Relaxed structures: Fm-3m NbN(100) on I4/mmm Ba2ZrS4(001)

5 cells of NbN(100) on 2 of Ba2ZrS4(001), with [031] along [1-10]; the film is strained by +0.7% and +0.7% in the plane and +0.0% along its normal. The learned potential PET-MAD placed the film on the substrate, for up to three pairs of terminations. DFT then relaxed up to 6 Å on each side of the interface, with the rest of the substrate held and the rest of the film rigid, and the same atoms of each slab alone.

The interface (12 Ba, 30 N, 30 Nb, 24 S and 6 Zr atoms), relaxed in r2SCAN+rVV10:
102
Lattice="4.9585 4.9585 0 -4.9585 4.9585 0 0 0 48" pbc="T T F"
S -0.006 4.953 6.708
S 4.953 4.953 6.708
Ba -2.472 2.478 7.143
Ba -2.472 7.436 7.143
Zr -4.955 4.956 9.246
Zr 0.003 4.956 9.246
S 0.006 2.477 9.282
S -2.478 4.956 9.281
S 2.48 4.956 9.281
S 0.006 7.435 9.282
Ba -2.479 2.479 11.518
Ba 2.479 2.479 11.518
S 0 0 11.861
S 0 4.958 11.861
S -2.479 2.479 14.584
S 2.479 2.479 14.584
Ba 0 0 14.927
Ba 0 4.958 14.927
Zr -2.479 2.479 17.163
S 0 2.479 17.163
Zr 2.479 2.479 17.163
S -2.479 4.958 17.163
S 2.479 4.958 17.163
S 0 7.438 17.163
Ba 0 0 19.4
Ba 0 4.958 19.4
S -2.479 2.479 19.743
S 2.479 2.479 19.743
S 0 0 22.466
S 0 4.958 22.466
Ba -2.479 2.479 22.809
Ba 2.479 2.479 22.809
S -2.48 4.958 24.899
Zr 0 0.012 25.036
S 0.008 2.475 25.015
Zr -0.003 4.943 25.043
S -0.002 7.437 25.084
S 2.478 4.958 25.219
Ba -2.507 2.675 27.173
Ba -2.444 7.24 27.243
S -0.295 4.829 27.633
S -4.672 5.033 27.653
N -2.936 3.634 30.066
N 0.964 5.816 30.135
N -2.096 6.728 30.122
N -0.084 2.633 30.199
N 3.777 4.653 30.241
Nb -0.933 4.758 30.257
Nb -4.086 5.498 30.268
Nb 1.737 3.795 30.434
Nb 2.939 6.626 30.445
Nb -0.034 7.775 30.39
Nb -3.232 3.747 32.285
Nb -2.08 6.543 32.286
Nb -0.066 2.849 32.399
Nb 4.007 4.661 32.446
Nb 0.853 5.549 32.355
N 2.025 3.627 32.504
N -1.211 4.638 32.476
N -4.059 5.805 32.478
N 2.864 6.689 32.46
N -0.146 7.525 32.488
N -2.934 3.769 34.526
N -0.107 2.527 34.598
N 3.705 4.731 34.636
N 0.9 5.817 34.572
Nb 1.706 3.726 34.686
Nb -0.872 4.618 34.689
Nb -4.109 5.479 34.684
N -2.068 6.662 34.661
Nb 2.795 6.804 34.703
Nb -0.035 7.837 34.681
Nb -0.103 2.686 36.813
Nb -3.078 3.678 36.813
N 1.88 3.678 36.813
N -1.095 4.669 36.813
Nb 3.864 4.669 36.813
N -4.07 5.661 36.813
Nb 0.889 5.661 36.813
Nb -2.086 6.653 36.813
N 2.872 6.653 36.813
N -0.103 7.644 36.813
N -0.097 2.692 38.973
N -3.072 3.684 38.973
N 3.869 4.676 38.973
N 0.894 5.668 38.973
N -2.081 6.659 38.973
Nb 1.885 3.685 39.152
Nb -1.09 4.676 39.152
Nb -4.065 5.668 39.152
Nb 2.877 6.66 39.152
Nb -0.098 7.652 39.152
Nb -0.101 2.689 41.073
Nb -3.076 3.68 41.073
Nb 3.866 4.672 41.073
Nb 0.891 5.664 41.073
Nb -2.084 6.655 41.073
N 1.885 3.68 41.346
N -1.09 4.672 41.346
N -4.065 5.664 41.346
N 2.877 6.655 41.346
N -0.098 7.647 41.346

The strained slab of Fm-3m NbN(100) alone (30 N and 30 Nb atoms), relaxed in r2SCAN+rVV10:
60
Lattice="4.9585 4.9585 0 -4.9585 4.9585 0 0 0 25.6" pbc="T T F"
N -3.04 3.406 7.135
N -0.112 2.356 7.154
N 3.801 4.395 7.188
N 0.875 5.433 7.171
N -2.092 6.379 7.263
Nb 2.865 6.404 7.447
Nb 1.779 3.412 7.487
Nb -1.034 4.38 7.489
Nb -4.083 5.296 7.484
Nb -0.096 7.442 7.491
Nb -0.072 2.557 9.426
Nb -3.24 3.441 9.414
Nb 0.832 5.238 9.444
Nb 3.995 4.342 9.454
Nb -2.118 6.385 9.478
N 2.86 6.381 9.485
N 2.005 3.405 9.589
N -1.253 4.402 9.586
N -4.088 5.521 9.585
N -0.124 7.221 9.589
N -0.092 2.255 11.643
N -2.95 3.433 11.639
N 3.679 4.417 11.67
N 0.898 5.543 11.663
Nb 1.667 3.452 11.793
Nb -0.905 4.331 11.778
Nb -4.155 5.165 11.783
N -2.099 6.373 11.755
Nb 2.872 6.465 11.785
Nb -0.075 7.553 11.79
Nb -0.128 2.389 13.904
Nb -3.103 3.381 13.904
N 1.855 3.381 13.904
N -1.12 4.372 13.904
Nb 3.839 4.372 13.904
N -4.095 5.364 13.904
Nb 0.864 5.364 13.904
Nb -2.112 6.356 13.904
N 2.847 6.356 13.904
N -0.128 7.348 13.904
N -0.123 2.396 16.064
N -3.098 3.388 16.064
N 3.844 4.379 16.064
N 0.869 5.371 16.064
N -2.106 6.362 16.064
Nb 1.86 3.388 16.243
Nb -1.115 4.38 16.243
Nb -4.09 5.371 16.243
Nb 2.852 6.363 16.243
Nb -0.124 7.355 16.243
Nb -0.126 2.392 18.164
Nb -3.101 3.384 18.164
Nb 3.841 4.375 18.164
Nb 0.866 5.367 18.164
Nb -2.11 6.359 18.164
N 1.86 3.384 18.437
N -1.115 4.375 18.437
N -4.09 5.367 18.437
N 2.851 6.359 18.437
N -0.124 7.35 18.437
